Relaxed surfaces of KPO4H2 (Fdd2)

Miller indices refer to the conventional cell with roughly a = 10.6 Å, b = 10.5 Å, c = 6.9 Å. A slab's termination, or an adsorbate's site, needn't be the most stable one. Unless it was free, the lattice is the bulk crystal's, which may come from another functional.

A (110) slab (12 H, 6 K, 24 O and 6 P atoms), relaxed in r2SCAN:
48
Lattice="6.9452 0 0 0 7.4681 0 0 0 26.3001" pbc="T T F"
H 1.033 6.315 7.851
H 2.553 2.32 8.246
O 2.472 0.753 8.281
O 2.581 3.327 8.306
O 0.725 6.486 8.749
O 4.467 4.914 8.92
K 4.974 0.022 9.381
P 1.705 0.144 9.411
P 3.577 3.831 9.432
K 6.885 3.821 9.547
O 0.672 1.16 10.031
O 4.276 2.621 10.038
H 2.571 5.423 10.541
O 2.491 6.964 10.521
O 2.593 4.412 10.56
H 0.696 1.139 11.075
H 4.269 2.634 11.489
O 6.02 4.362 12.038
H 5.962 5.831 12.038
O 5.943 6.867 12.038
O 0.754 1.123 12.531
O 4.257 2.631 12.535
K 3.306 0 13.15
P 6.894 0 13.15
K 1.627 3.734 13.15
P 5.206 3.734 13.15
O 4.257 4.837 13.765
O 0.754 6.345 13.77
O 5.943 0.601 14.262
H 5.962 1.637 14.262
O 6.02 3.106 14.262
H 4.269 4.835 14.811
H 0.696 6.329 15.225
O 2.593 3.056 15.74
O 2.491 0.504 15.779
H 2.571 2.045 15.759
O 4.276 4.847 16.262
O 0.672 6.308 16.269
K 6.885 3.647 16.753
P 3.577 3.637 16.868
P 1.705 7.324 16.889
K 4.974 7.446 16.919
O 4.467 2.554 17.38
O 0.725 0.982 17.551
O 2.581 4.141 17.994
O 2.472 6.716 18.019
H 2.553 5.148 18.054
H 1.033 1.153 18.449

A (100) slab (8 H, 4 K, 16 O and 4 P atoms), relaxed in r2SCAN:
32
Lattice="6.3367 0 0 -2.5306 5.8094 0 0 0 27.3232" pbc="T T F"
H 2.307 5.657 8.419
O 3.045 5.072 8.62
O -0.938 5.611 9.343
K 2.006 2.66 9.842
P -2.374 5.74 9.784
O -0.361 1.301 10.08
H -0.071 5.083 10.375
O 3.756 4.739 11.001
O 0.569 4.701 11.112
H 3.115 5.13 11.706
O 2.679 1.216 11.986
K 5.135 2.659 12.329
P 0.753 5.683 12.336
O 2.212 5.702 12.731
H 1.796 1.766 13.065
O -0.084 5.057 13.53
O 1.182 2.153 13.793
H 0.531 4.671 14.258
O 3.477 2.797 14.592
P 2.018 2.778 14.987
K 3.87 5.564 14.994
O 1.413 4.121 15.337
H 4.38 2.225 15.618
O 1.834 1.796 16.211
O 5.021 1.834 16.323
H 1.194 2.179 16.948
O -1.626 4.206 17.244
P -1.109 2.835 17.54
K 0.74 5.565 17.481
O 0.328 2.706 17.98
O 4.31 2.167 18.703
H 3.572 2.752 18.904

A (111) slab (24 H, 12 K, 48 O and 12 P atoms), relaxed in r2SCAN with the first 40 atoms held:
96
Lattice="6.3367 0 0 2.5306 12.0193 0 0 0 30.8173" pbc="T T F"
K 5.14 0.848 12.033
K 3.237 6.858 12.033
H 3.371 3.519 12.866
H 7.805 9.529 12.866
K 6.405 4.555 13.304
K 4.502 10.565 13.304
O 3.989 3.074 13.562
O 2.086 9.084 13.562
O 3.386 0.766 14.386
O 1.483 6.775 14.386
O 0.218 0.581 14.488
H 0.826 1.414 14.494
O 1.694 2.622 14.496
O 4.652 6.59 14.488
H 5.259 7.423 14.494
O 6.128 8.632 14.496
P 3.163 2.307 14.675
P 7.596 8.317 14.675
H 3.994 0.327 15.094
H 2.091 6.337 15.094
P 6.331 0.004 15.946
P 4.428 6.014 15.946
O 3.753 2.64 16.027
H 4.637 3.837 16.009
O 5.254 4.663 16.002
O 1.85 8.65 16.027
H 2.734 9.847 16.009
O 3.351 10.673 16.002
O 2.96 5.695 16.118
O 7.393 11.705 16.118
O 0.585 0.971 16.948
O 5.018 6.981 16.948
K 1.334 3.656 17.118
K 5.768 9.666 17.118
H 1.468 0.318 17.952
H 5.902 6.327 17.952
K 4.502 1.353 18.39
K 2.599 7.363 18.39
O 6.519 5.882 18.647
O 4.616 11.892 18.647
O 1.447 0.221 8.371
K 3.681 1.535 8.448
K 2.022 7.747 8.495
O 6.286 5.656 8.599
H 6.994 4.99 8.744
O 3.808 5.841 9.167
O 3.3 9.947 9.333
H 2.711 4.531 9.405
H 7.185 10.599 9.426
P 3.161 11.537 9.39
O 7.994 11.798 9.36
O 1.981 3.86 9.469
O 6.607 9.723 9.454
O 5.064 3.734 9.663
P 5.121 5.301 9.664
H 3.977 9.586 9.987
H 5.811 3.336 10.295
H 1.79 0.652 10.863
O 2.746 1.878 10.916
P 1.932 3.162 10.943
P 6.33 9.199 10.905
O 3.699 11.864 10.869
O 5.57 5.814 11.02
H 6.471 7.007 11.007
O 7.117 7.812 10.996
O 4.859 8.918 11.096
O 6.79 2.871 11.19
O 2.5 4.198 11.914
O 6.932 10.161 11.913
O 5.952 3.548 19.5
H 3.381 4.215 19.631
O 4.235 5.414 19.612
O 7.178 9.395 19.63
O 4.045 9.609 19.596
H 7.794 10.226 19.6
O 8.646 11.423 19.579
O 2.787 3.369 19.677
P 5.699 5.03 19.686
P 3.79 11.164 19.779
H 4.674 9.225 20.301
H 6.805 3.003 20.514
P 7.036 8.72 21.05
O 6.291 5.438 21.094
H 6.932 6.213 21.087
O 7.895 7.48 21.13
O 4.299 11.568 21.145
H 2.649 0.677 21.211
O 1.055 2.534 21.248
P 2.576 2.893 21.165
O 3.297 1.494 21.297
O 5.58 8.55 21.365
K 5.699 0.635 22.033
K 3.841 6.37 22.083
H 2.296 9.673 22.106
O 7.676 9.802 22.082
O 3.088 3.856 22.162

A (210) slab (20 H, 10 K, 40 O and 10 P atoms), relaxed in r2SCAN with the first 39 atoms held:
80
Lattice="6.9452 0 0 -3.4726 11.8345 0 0 0 29.6314" pbc="T T F"
O 6.02 2.076 12.012
H 0.798 6.409 12.426
H -0.939 3.484 12.493
O -0.947 4.462 12.818
K 1.611 1.134 12.883
P 5.219 1.134 12.883
O 2.525 9.641 12.948
H 4.27 7.694 13.34
H 2.534 10.619 13.273
O 6.02 0.193 13.754
O 4.261 1.994 13.807
O 0.812 5.941 13.838
P 0.01 4.678 14.061
K 3.347 4.678 14.061
O 0.812 3.414 14.284
O 4.261 7.361 14.316
O -0.925 9.162 14.368
H 4.27 1.661 14.782
H -0.939 10.57 14.849
P -1.726 8.221 15.239
K 1.611 8.221 15.239
O -0.947 11.549 15.174
O -0.947 4.893 15.305
H -0.939 5.871 15.63
H 0.798 2.946 15.696
O -0.925 7.28 16.111
O 4.284 1.193 16.195
O 4.261 9.081 16.163
P 0.01 11.764 16.417
K 3.347 11.764 16.417
O 0.812 10.501 16.64
O 0.789 2.613 16.672
O 2.548 4.414 16.724
H 4.27 8.748 17.139
H 2.534 5.822 17.205
O 2.525 6.801 17.53
P 1.747 3.473 17.596
K 5.084 3.473 17.596
O 2.525 0.145 17.661
H 2.84 1.806 7.416
O 2.445 2.231 8.183
H 0.989 5.148 8.682
O 4.445 3.521 9.173
P 3.539 2.356 9.392
O 4.207 1.013 9.546
K -0.126 2.042 9.524
O 0.713 5.05 9.6
O 2.503 6.817 9.61
H 2.563 8.368 10.099
P 1.735 5.926 10.528
K 5.004 5.853 10.517
O 2.56 9.297 10.465
O 2.528 2.584 10.59
H 2.528 3.56 10.915
H 4.256 0.567 10.974
O 2.518 4.961 11.387
O 0.746 6.737 11.446
O -2.561 10.678 11.553
P 3.531 9.461 11.714
K -0.083 9.476 11.784
O 4.27 8.142 11.917
O 4.256 0.28 11.964
H 2.543 1.104 18.012
H 0.817 10.031 18.048
O 2.509 2.562 18.509
O 0.726 4.332 18.521
O 4.286 8.306 18.536
K -0.082 7.086 18.661
P 3.55 6.99 18.755
O 4.419 5.782 18.888
O 0.807 9.692 19.018
O 2.62 11.486 19.105
H 1 4.227 19.441
K -1.884 10.516 19.848
P 1.808 10.534 19.923
O 2.592 7.161 20.007
H 2.593 8.104 20.373
O 2.566 9.619 20.845
O 0.693 11.331 20.81
H 1.085 11.677 21.616
